Relaxed structures from a DFT study of these cases:
- a full inhibitor layer of pyrrole (bound by pyrrole → C4H4N* + ½ H2) on bare Mo(110)
- an inhibitor layer of pyrrole (bound by pyrrole → C4H4N* + ½ H2) on bare Mo(110)

They can include metastable forms and reference structures, such as a clean host or a free molecule. Learned potentials proposed many of the starting structures, and made any amorphous part.

A slab (C24H24Mo88N6), relaxed in r2SCAN+rVV10 with the first 44 atoms held:
142
Lattice="12.9631 0 0 -6.1003 11.8623 0 0 0 25" pbc="T T F"
Mo 6.482 0 6
Mo 9.15 0.539 6
Mo 11.819 1.078 6
Mo 1.525 1.618 6
Mo 4.194 2.157 6
Mo 6.863 2.696 6
Mo 9.532 3.235 6
Mo -0.762 3.774 6
Mo 1.906 4.314 6
Mo 4.575 4.853 6
Mo 7.244 5.392 6
Mo -3.05 5.931 6
Mo -0.381 6.47 6
Mo 2.288 7.01 6
Mo 4.957 7.549 6
Mo 7.625 8.088 6
Mo -2.669 8.627 6
Mo 0 9.166 6
Mo 2.669 9.706 6
Mo 5.338 10.245 6
Mo -4.957 10.784 6
Mo -2.288 11.323 6
Mo 0 0 8.223
Mo 2.669 0.539 8.223
Mo 5.338 1.078 8.223
Mo 8.007 1.618 8.223
Mo 10.676 2.157 8.223
Mo 0.381 2.696 8.223
Mo 3.05 3.235 8.223
Mo 5.719 3.774 8.223
Mo 8.388 4.314 8.223
Mo -1.906 4.853 8.223
Mo 0.763 5.392 8.223
Mo 3.431 5.931 8.223
Mo 6.1 6.47 8.223
Mo 8.769 7.01 8.223
Mo -1.525 7.549 8.223
Mo 1.144 8.088 8.223
Mo 3.813 8.627 8.223
Mo 6.482 9.166 8.223
Mo -3.813 9.706 8.223
Mo -1.144 10.245 8.223
Mo 1.525 10.784 8.223
Mo 4.194 11.323 8.223
Mo 9.155 0.538 10.426
Mo 1.53 1.613 10.421
Mo 6.862 2.687 10.428
Mo 4.594 4.864 10.433
Mo -3.04 5.917 10.375
Mo 4.952 7.554 10.447
Mo 0.006 9.167 10.428
Mo 5.328 10.252 10.392
Mo 11.824 1.078 10.471
Mo 4.175 2.161 10.466
Mo 9.502 3.232 10.454
Mo -0.764 3.775 10.476
Mo 1.889 4.292 10.49
Mo 7.238 5.382 10.473
Mo -0.375 6.471 10.492
Mo 2.299 6.989 10.459
Mo 7.618 8.086 10.458
Mo -2.65 8.636 10.474
Mo 2.668 9.715 10.476
Mo -4.941 10.787 10.475
Mo -2.296 11.31 10.493
Mo 0.368 11.853 10.453
Mo 8.834 6.983 12.528
Mo -1.505 7.546 12.537
Mo 6.856 11.836 12.527
Mo 2.709 0.495 12.646
Mo 7.965 1.605 12.614
Mo 10.621 2.182 12.631
Mo 3.02 3.197 12.558
Mo 5.72 3.775 12.642
Mo 8.38 4.381 12.624
Mo -1.898 4.825 12.598
Mo 3.435 5.895 12.571
Mo 3.772 8.736 12.615
Mo 6.511 9.173 12.56
Mo -1.109 10.263 12.632
Mo 1.479 10.805 12.553
Mo 5.318 1.103 12.69
Mo 0.435 2.644 12.721
Mo 1.132 8.067 12.696
Mo 4.189 11.317 12.69
Mo 6.098 6.519 12.771
Mo 0.765 5.369 12.902
Mo -3.906 9.629 12.85
N 7.427 3.58 14.407
N 2.937 8.193 14.458
N -3.008 10.636 14.527
C 10.84 3.608 14.641
C 3.486 6.873 14.582
C 6.338 8.177 14.632
C 7.594 8.966 14.65
C 6.526 1.471 14.723
C 7.79 2.209 14.669
C 11.554 2.349 14.702
C -1.075 4.662 14.721
C 2.372 5.948 14.737
C 8.013 6.649 14.667
C 8.685 7.953 14.662
N -0.035 2.534 14.807
C 5.45 2.467 14.767
C 6.062 3.774 14.753
C 0.196 3.917 14.797
N 6.612 6.796 14.765
C 1.58 8.176 14.822
N 4.054 11.22 14.801
C 1.155 6.79 14.856
H -1.379 9.281 14.871
H 1.93 11.272 15.042
H 1.681 0.314 15.053
H 11.139 1.426 15.098
H 9.895 3.749 15.148
C -1.796 10.261 15.098
H 4.501 2.262 15.243
H 8.441 5.796 15.176
H 4.36 6.772 15.217
H 5.469 8.558 15.16
C -3.435 11.751 15.223
H 6.42 0.543 15.264
H 5.76 4.652 15.311
H -3.411 8.096 15.298
H 7.647 9.793 15.349
H 8.577 2.029 15.398
H 1.011 4.224 15.434
H 2.53 5.078 15.361
H -1.276 5.512 15.364
H 1.17 8.983 15.417
H 6.105 11.092 15.378
H 0.322 6.504 15.482
C 2.891 11.167 15.532
C 5.078 11.055 15.707
C -1.51 11.096 16.182
C 3.564 0.174 16.257
H -0.67 10.993 16.854
C 3.16 10.958 16.865
H 3.448 0.956 16.992
C 4.575 10.9 16.98
H 2.437 10.867 17.662
H 5.151 10.778 17.885
